Relaxed surfaces of Si33C31 (P3m1)

Miller indices refer to the conventional cell with roughly a = 3.1 Å, c = 82.0 Å. A slab's termination, or an adsorbate's site, needn't be the most stable one. Unless it was free, the lattice is the bulk crystal's, which may come from another functional.

A (0001) slab (31 C and 33 Si atoms), relaxed in r2SCAN with the first 58 atoms held:
64
Lattice="3.0803 0 0 -1.5402 2.6676 0 0 0 94.2652" pbc="T T F"
C 1.54 0.889 11.267
Si 0 0 11.895
C 0 0 13.791
Si 1.54 0.889 14.418
C 1.54 0.889 16.315
Si 0 0 16.942
C 0 0 18.839
Si 1.54 0.889 19.465
C 1.54 0.889 21.362
Si 0 0 21.989
C 0 0 23.886
Si 1.54 0.889 24.512
C 1.54 0.889 26.409
Si 0 0 27.036
C 0 0 28.933
Si 1.54 0.889 29.559
C 1.54 0.889 31.456
Si 0 0 32.083
C 0 0 33.979
Si 1.54 0.889 34.606
C 1.54 0.889 36.503
Si 0 0 37.129
C 0 0 39.026
Si 1.54 0.889 39.653
C 1.54 0.889 41.549
Si 0 0 42.176
C 0 0 44.073
Si 1.54 0.889 44.699
C 1.54 0.889 46.596
Si 0 0 47.223
C 0 0 49.119
Si 1.54 0.889 49.746
C 1.54 0.889 51.643
Si 0 0 52.269
C 0 0 54.166
Si 1.54 0.889 54.793
C 1.54 0.889 56.689
Si 0 0 57.316
C 0 0 59.213
Si 1.54 0.889 59.839
C 1.54 0.889 61.736
Si 0 0 62.363
C 0 0 64.259
Si 1.54 0.889 64.886
C 1.54 0.889 66.783
Si 0 0 67.409
C 0 0 69.306
Si 1.54 0.889 69.933
C 1.54 0.889 71.83
Si 0 0 72.456
C 0 0 74.353
Si 1.54 0.889 74.979
C 1.54 0.889 76.876
Si 0 0 77.503
C 0 0 79.4
Si 1.54 0.889 80.026
C 1.54 0.889 81.924
Si 0 0 82.549
Si 0 0 6.842
C 0 0 8.74
Si 1.54 0.889 9.366
C 0 0 84.45
Si 1.54 0.889 85.081
Si 1.54 0.889 87.494

A (0001) slab (93 C and 99 Si atoms), relaxed in r2SCAN with the first 174 atoms held:
192
Lattice="5.3353 0 0 2.6676 4.6205 0 0 0 94.2652" pbc="T T F"
C 3.557 0 11.267
C 0.889 1.54 11.267
C 3.557 3.08 11.267
Si 0 0 11.895
Si 2.668 1.54 11.895
Si 5.335 3.08 11.895
C 0 0 13.791
C 2.668 1.54 13.791
C 5.335 3.08 13.791
Si 3.557 0 14.418
Si 0.889 1.54 14.418
Si 3.557 3.08 14.418
C 3.557 0 16.315
C 0.889 1.54 16.315
C 3.557 3.08 16.315
Si 0 0 16.942
Si 2.668 1.54 16.942
Si 5.335 3.08 16.942
C 0 0 18.839
C 2.668 1.54 18.839
C 5.335 3.08 18.839
Si 3.557 0 19.465
Si 0.889 1.54 19.465
Si 3.557 3.08 19.465
C 3.557 0 21.362
C 0.889 1.54 21.362
C 3.557 3.08 21.362
Si 0 0 21.989
Si 2.668 1.54 21.989
Si 5.335 3.08 21.989
C 0 0 23.886
C 2.668 1.54 23.886
C 5.335 3.08 23.886
Si 3.557 0 24.512
Si 0.889 1.54 24.512
Si 3.557 3.08 24.512
C 3.557 0 26.409
C 0.889 1.54 26.409
C 3.557 3.08 26.409
Si 0 0 27.036
Si 2.668 1.54 27.036
Si 5.335 3.08 27.036
C 0 0 28.933
C 2.668 1.54 28.933
C 5.335 3.08 28.933
Si 3.557 0 29.559
Si 0.889 1.54 29.559
Si 3.557 3.08 29.559
C 3.557 0 31.456
C 0.889 1.54 31.456
C 3.557 3.08 31.456
Si 0 0 32.083
Si 2.668 1.54 32.083
Si 5.335 3.08 32.083
C 0 0 33.979
C 2.668 1.54 33.979
C 5.335 3.08 33.979
Si 3.557 0 34.606
Si 0.889 1.54 34.606
Si 3.557 3.08 34.606
C 3.557 0 36.503
C 0.889 1.54 36.503
C 3.557 3.08 36.503
Si 0 0 37.129
Si 2.668 1.54 37.129
Si 5.335 3.08 37.129
C 0 0 39.026
C 2.668 1.54 39.026
C 5.335 3.08 39.026
Si 3.557 0 39.653
Si 0.889 1.54 39.653
Si 3.557 3.08 39.653
C 3.557 0 41.549
C 0.889 1.54 41.549
C 3.557 3.08 41.549
Si 0 0 42.176
Si 2.668 1.54 42.176
Si 5.335 3.08 42.176
C 0 0 44.073
C 2.668 1.54 44.073
C 5.335 3.08 44.073
Si 3.557 0 44.699
Si 0.889 1.54 44.699
Si 3.557 3.08 44.699
C 3.557 0 46.596
C 0.889 1.54 46.596
C 3.557 3.08 46.596
Si 0 0 47.223
Si 2.668 1.54 47.223
Si 5.335 3.08 47.223
C 0 0 49.119
C 2.668 1.54 49.119
C 5.335 3.08 49.119
Si 3.557 0 49.746
Si 0.889 1.54 49.746
Si 3.557 3.08 49.746
C 3.557 0 51.643
C 0.889 1.54 51.643
C 3.557 3.08 51.643
Si 0 0 52.269
Si 2.668 1.54 52.269
Si 5.335 3.08 52.269
C 0 0 54.166
C 2.668 1.54 54.166
C 5.335 3.08 54.166
Si 3.557 0 54.793
Si 0.889 1.54 54.793
Si 3.557 3.08 54.793
C 3.557 0 56.689
C 0.889 1.54 56.689
C 3.557 3.08 56.689
Si 0 0 57.316
Si 2.668 1.54 57.316
Si 5.335 3.08 57.316
C 0 0 59.213
C 2.668 1.54 59.213
C 5.335 3.08 59.213
Si 3.557 0 59.839
Si 0.889 1.54 59.839
Si 3.557 3.08 59.839
C 3.557 0 61.736
C 0.889 1.54 61.736
C 3.557 3.08 61.736
Si 0 0 62.363
Si 2.668 1.54 62.363
Si 5.335 3.08 62.363
C 0 0 64.259
C 2.668 1.54 64.259
C 5.335 3.08 64.259
Si 3.557 0 64.886
Si 0.889 1.54 64.886
Si 3.557 3.08 64.886
C 3.557 0 66.783
C 0.889 1.54 66.783
C 3.557 3.08 66.783
Si 0 0 67.409
Si 2.668 1.54 67.409
Si 5.335 3.08 67.409
C 0 0 69.306
C 2.668 1.54 69.306
C 5.335 3.08 69.306
Si 3.557 0 69.933
Si 0.889 1.54 69.933
Si 3.557 3.08 69.933
C 3.557 0 71.83
C 0.889 1.54 71.83
C 3.557 3.08 71.83
Si 0 0 72.456
Si 2.668 1.54 72.456
Si 5.335 3.08 72.456
C 0 0 74.353
C 2.668 1.54 74.353
C 5.335 3.08 74.353
Si 3.557 0 74.979
Si 0.889 1.54 74.979
Si 3.557 3.08 74.979
C 3.557 0 76.876
C 0.889 1.54 76.876
C 3.557 3.08 76.876
Si 0 0 77.503
Si 2.668 1.54 77.503
Si 5.335 3.08 77.503
C 0 0 79.4
C 2.668 1.54 79.4
C 5.335 3.08 79.4
Si 3.557 0 80.026
Si 0.889 1.54 80.026
Si 3.557 3.08 80.026
C 3.557 0 81.924
C 0.889 1.54 81.924
C 3.557 3.08 81.924
Si 0 0 82.549
Si 2.668 1.54 82.549
Si 5.335 3.08 82.549
Si 0 0 6.845
Si 2.668 1.54 6.845
Si 5.335 3.08 6.845
C 0 0 8.743
C 2.668 1.54 8.743
C 5.335 3.08 8.743
Si 3.557 0 9.366
Si 0.889 1.54 9.366
Si 3.557 3.08 9.366
C 0 0 84.411
C 5.335 3.08 84.411
C 2.668 1.54 84.557
Si 6.171 1.54 85.092
Si 3.583 3.126 85.092
Si 6.251 4.575 85.092
Si 5.564 1.54 87.45
Si 3.887 3.652 87.45
Si 6.555 4.048 87.45
